Relaxed structures: Fm-3m Ir(100) on Fm-3m ErSb(100)

5 cells of Ir(100) on 2 of ErSb(100), with [031] along [001]; the film is strained by +1.0% and +1.0% in the plane and −0.7% along its normal. The learned potential PET-MAD placed the film on the substrate, for up to three pairs of terminations. DFT then relaxed up to 6 Å on each side of the interface, with the rest of the substrate held and the rest of the film rigid, and the same atoms of each slab alone.

The interface (Er8Ir35Sb8), relaxed in r2SCAN+rVV10:
51
Lattice="4.3272 4.3272 0 -4.3272 4.3272 0 0 0 38.4" pbc="T T F"
Sb -0.003 0.008 7.664
Sb -0.003 4.335 7.664
Er -2.168 2.173 7.93
Er 2.159 2.173 7.93
Er -0.001 0.006 10.842
Er -0.001 4.333 10.842
Sb -2.166 2.171 10.926
Sb 2.162 2.171 10.926
Sb 0.001 4.328 13.867
Er -2.161 2.164 13.97
Er 2.164 2.164 13.97
Sb -4.325 4.327 13.958
Er 0.005 4.336 16.92
Sb -2.147 2.159 17.04
Sb 2.154 2.154 17.04
Er 0.001 8.634 17.089
Ir -0.825 1.709 19.342
Ir 2.595 3.469 19.342
Ir -2.583 5.13 19.337
Ir 0.835 6.887 19.337
Ir 0.006 4.299 19.545
Ir 0.868 2.521 21.234
Ir -1.772 3.439 21.233
Ir 1.783 5.161 21.234
Ir -0.855 6.075 21.234
Ir 0.006 8.626 21.208
Ir -0.855 1.706 23.149
Ir 2.599 3.437 23.149
Ir 0.006 4.298 23.114
Ir 0.867 6.892 23.149
Ir -2.587 5.16 23.15
Ir 0.872 2.568 25.046
Ir -1.725 3.433 25.046
Ir 1.737 5.164 25.046
Ir -0.859 6.03 25.046
Ir 0.006 8.626 25.046
Ir -0.859 1.701 26.964
Ir 2.603 3.432 26.964
Ir 0.006 4.297 26.964
Ir -2.59 5.163 26.964
Ir 0.872 6.894 26.964
Ir 0.873 2.564 28.88
Ir -1.724 3.43 28.88
Ir 1.738 5.161 28.88
Ir -0.858 6.026 28.88
Ir 0.007 8.622 28.88
Ir -0.856 1.698 30.683
Ir 2.606 3.428 30.683
Ir 0.01 4.294 30.683
Ir -2.586 5.159 30.683
Ir 0.875 6.89 30.683

The strained slab of Fm-3m Ir(100) alone (Ir35), relaxed in r2SCAN+rVV10:
35
Lattice="4.3272 4.3272 0 -4.3272 4.3272 0 0 0 25.6" pbc="T T F"
Ir -0.856 1.697 7.18
Ir 2.605 3.428 7.18
Ir 0.009 4.294 7.18
Ir -2.587 5.159 7.18
Ir 0.875 6.89 7.18
Ir 0.875 2.563 8.977
Ir -1.721 3.428 8.977
Ir 1.74 5.159 8.977
Ir -0.856 6.025 8.977
Ir 0.009 8.621 8.977
Ir -0.856 1.697 10.895
Ir 2.606 3.428 10.895
Ir 0.01 4.294 10.895
Ir -2.587 5.159 10.895
Ir 0.875 6.89 10.895
Ir 0.875 2.563 12.799
Ir -1.722 3.429 12.799
Ir 1.74 5.16 12.799
Ir -0.856 6.025 12.799
Ir 0.009 8.621 12.799
Ir -0.856 1.696 14.716
Ir 2.606 3.427 14.716
Ir 0.009 4.293 14.716
Ir -2.587 5.158 14.716
Ir 0.875 6.889 14.716
Ir 0.876 2.56 16.632
Ir -1.721 3.425 16.632
Ir 1.741 5.156 16.632
Ir -0.855 6.021 16.632
Ir 0.01 8.618 16.632
Ir -0.853 1.693 18.435
Ir 2.609 3.424 18.435
Ir 0.013 4.289 18.435
Ir -2.583 5.155 18.435
Ir 0.878 6.886 18.435
